Relaxed structures from a DFT study of these cases:
- an As dangling bond (backed by one As, one Ga and one In) with added Cl near the interface of Al2O3 on As-terminated In0.5Ga0.5As(001)
- an As dangling bond (backed by one As, one Ga and one In) near the interface of Al2O3 on As-terminated In0.5Ga0.5As(001)

They can include metastable forms and reference structures, such as a clean host or a free molecule. Learned potentials proposed many of the starting structures, and made any amorphous part.

A periodic cell (Al58As56ClGa24H3In24O81, net moment 2 μB), relaxed in HSE06:
247
Lattice="11.849 0 0 0 11.7451 0 -0.5169 -0.4714 31.2563" pbc="T T T"
As 0.914 0.736 0.244
As 7.967 2.08 0.167
As 4.177 4.716 0.181
As 10.664 4.854 0.33
As 0.668 6.522 0.286
As 8.165 7.771 0.259
H 5.25 5.777 0.371
As 9.629 9.733 0.612
As 3.97 9.917 0.682
In 11.802 2.809 1.536
In 5.767 2.984 1.619
Ga 8.55 0.046 1.705
In 5.985 8.652 1.694
Ga 2.559 5.728 1.762
Ga 9.076 5.942 1.846
In 11.733 8.574 1.776
Ga 2.611 11.688 1.761
As 4.172 1.42 3.061
As 10.097 1.435 3.076
As 7.412 4.452 3.068
As 4.122 7.24 3.072
As 1.397 10.122 3.245
As 1.419 4.176 3.258
As 7.334 10.247 3.25
As 10.184 7.341 3.476
Ga 8.711 2.879 4.566
In 5.736 5.794 4.608
In 11.611 11.664 4.62
In 5.683 -0.038 4.659
Ga 2.867 2.829 4.678
Ga 2.825 8.693 4.664
In 11.739 5.697 4.757
Ga 8.722 8.806 4.778
As 1.436 1.351 6.081
As 7.345 1.419 6.071
As 4.204 4.308 6.131
As 10.05 4.277 6.136
As 1.474 7.232 6.148
As 7.3 7.282 6.115
As 4.148 10.192 6.13
As 10.098 10.241 6.199
Ga 2.771 -0.097 7.601
Ga 8.697 -0.036 7.597
In 5.781 2.843 7.622
In 11.695 2.821 7.586
Ga 2.818 5.767 7.605
Ga 8.686 5.799 7.577
In 5.745 8.742 7.638
In 11.701 8.707 7.62
As 4.161 1.365 9.063
As 10.085 1.381 9.059
As 1.422 4.32 9.052
As 7.341 4.348 9.074
As 4.157 7.233 9.067
As 10.058 7.253 9.058
As 1.426 10.193 9.083
As 7.351 10.233 9.07
Ga 2.794 2.852 10.524
Ga 8.73 2.868 10.505
In 11.642 5.765 10.539
Ga 2.784 8.688 10.532
In 5.757 -0.08 10.584
In 11.662 -0.093 10.553
In 5.72 5.779 10.576
Ga 8.712 8.756 10.554
As 1.396 1.422 11.979
As 7.36 1.455 11.998
As 4.147 4.281 12.047
As 10.086 4.257 12.016
As 1.364 7.262 11.985
As 7.31 7.279 11.993
As 4.195 10.107 11.982
As 10.097 10.201 12.047
Ga 2.788 -0.122 13.314
Ga 2.7 5.763 13.435
Ga 8.669 5.758 13.387
Ga 8.748 0.02 13.463
In -0.168 2.833 13.574
In 5.804 2.875 13.574
In -0.179 8.71 13.567
In 5.753 8.684 13.596
As 4.141 1.263 14.804
As 4.018 7.179 14.932
As 9.983 7.157 14.866
As 1.492 10.265 14.876
As 7.414 10.295 14.882
As 1.353 4.388 15.026
As 7.327 4.47 15.037
As 10.116 1.384 15.1
Ga 2.821 2.788 16.224
Ga 8.827 8.816 16.305
In 5.636 -0.204 16.379
Ga 2.691 8.704 16.405
Ga 8.738 3.012 16.468
In -0.213 5.974 16.528
In -0.174 11.464 16.534
In 5.524 5.774 16.563
As 6.607 7.993 17.536
H 8.408 0.391 17.677
As 1.692 1.22 17.745
As 7.298 1.429 17.686
As 4.564 3.567 17.71
As 0.86 7.882 17.903
As 10.705 9.417 17.912
As 4.708 9.594 17.893
As 10.054 4.517 18.185
Al 3.005 3.92 19.452
O 9.452 11.428 19.657
Al -0.158 3.667 19.85
O 1.402 4.593 19.792
O 6.885 5.839 19.833
O -0.056 1.823 19.948
Al 6.904 7.763 19.948
Al 8.656 5.646 19.954
Al 7.386 1.703 20.114
Cl 1.406 10.472 20.071
O 6.859 9.517 20.232
Al 10.255 1 20.345
O 4.343 0.3 20.356
Al 1.545 0.997 20.363
O 9.051 2.304 20.433
O 8.757 7.419 20.42
O 3.831 5.151 20.502
Al 8.208 10.605 20.487
Al 5.47 10.72 20.499
O 2.741 2.479 20.743
O 6.042 2.727 20.727
O 6.98 0.115 20.811
Al 4.465 1.888 20.864
Al 5.475 5.677 20.878
Al 2.113 5.844 21.053
O 5.431 7.431 21.137
O 2.569 7.518 21.446
O 8.799 4.815 21.537
O 11.192 3.735 21.562
Al 9.751 8.207 21.73
O 0.408 6.215 21.769
O 11.444 8.798 21.901
O 9.031 9.848 21.875
Al 9.405 3.17 22.008
Al 4.094 8.255 22.03
O 4.662 9.981 21.993
O 1.017 0.511 22.076
O 10.337 0.698 22.122
Al 0.666 10.438 22.325
O 6.286 5.037 22.392
Al 6.219 3.238 22.494
O 2.246 4.869 22.546
Al 0.979 7.781 22.455
O 7.822 2.438 22.644
O 4.439 2.601 22.569
Al 0.385 4.683 22.74
Al 2.781 3.258 22.792
Al 7.993 5.686 22.85
Al -0.164 1.641 23.036
O 9.089 7.094 23.002
Al 9.727 10.987 23.014
O 1.856 9.385 23.063
O 1.112 2.905 23.319
O 10.229 2.789 23.629
Al 4.769 10.925 23.552
O 11.289 10.656 23.742
O 5.905 0.694 23.757
O 4.034 7.683 23.753
O 8.455 -0.131 24.02
Al 7.514 1.368 24.013
O 3.548 0.479 24.131
O 1.104 7.367 24.221
O 6.144 3.151 24.349
O 8.412 4.701 24.305
O 6.074 9.909 24.33
Al 4.664 1.896 24.447
O -0.364 5.084 24.376
O 6.995 6.672 24.505
Al 2.496 8.573 24.591
O 0.283 1.19 24.718
O 3.205 3.202 24.654
Al 8.73 7.466 24.72
O 8.924 9.157 24.707
Al 10.038 4.102 24.816
Al 5.26 7.082 24.845
O 3.725 9.93 24.858
Al 7.68 10.27 24.904
Al 6.68 4.762 25.029
Al 1.542 2.344 25.213
Al -0.099 -0.377 25.276
O 4.961 5.393 25.286
Al 0.662 6.141 25.423
Al 2.998 -0.338 25.671
O 7.929 1.617 25.776
Al 3.487 4.555 25.821
O 1.341 10.633 25.926
O 2.328 5.819 25.995
O 9.66 6.802 25.997
Al 5.276 9.798 25.962
O 2.463 1.231 26.326
O 4.962 1.912 26.26
O 0.956 3.514 26.324
O 5.269 8.047 26.338
O 10.465 0.121 26.434
O 9.883 3.385 26.424
O 2.226 8.363 26.384
Al 9.524 1.639 26.591
Al 6.58 2.389 26.635
O 7.04 10.208 26.554
O 6.84 4.152 26.681
O 4.384 11.033 26.897
O 0.24 6.658 27.175
Al 10.342 7.66 27.344
O 11.142 9.254 27.273
Al 1.133 9.49 27.368
Al 3.538 1.968 27.522
O 3.522 3.78 27.45
Al 2.176 6.917 27.512
Al 10.693 10.87 27.926
Al 1.117 3.555 28.035
Al 5.2 7.578 28.058
Al 7.741 9.97 28.148
O 8.533 8.399 28.191
O 6.921 2.002 28.311
Al 9.702 3.687 28.261
Al 6.766 4.834 28.292
O 3.853 6.47 28.261
O 9.397 1.901 28.367
O 6.61 6.581 28.444
O 0.517 11.075 28.412
O 11.353 4.115 28.642
O 9.076 11.092 28.594
Al 4.793 11.179 28.633
O 1.896 2.068 28.688
O 8.458 4.875 28.741
O 1.749 5.195 28.7
O 1.8 8.402 28.736
O 4.722 9.093 28.837
O 4.497 1.282 28.894
Al 3.63 4.816 28.949
O 10.254 6.761 28.894
Al -0.047 5.829 28.986
O 6.601 11.105 28.974
Al 8.003 0.775 29.109
Al 8.421 6.818 29.087
O 5.454 4.066 29.177
O 3.023 11.002 29.238
Al 1.595 0.413 29.376
Al 5.73 2.324 29.605
Al 3.087 9.247 29.586
H 9.47 9.485 30.424
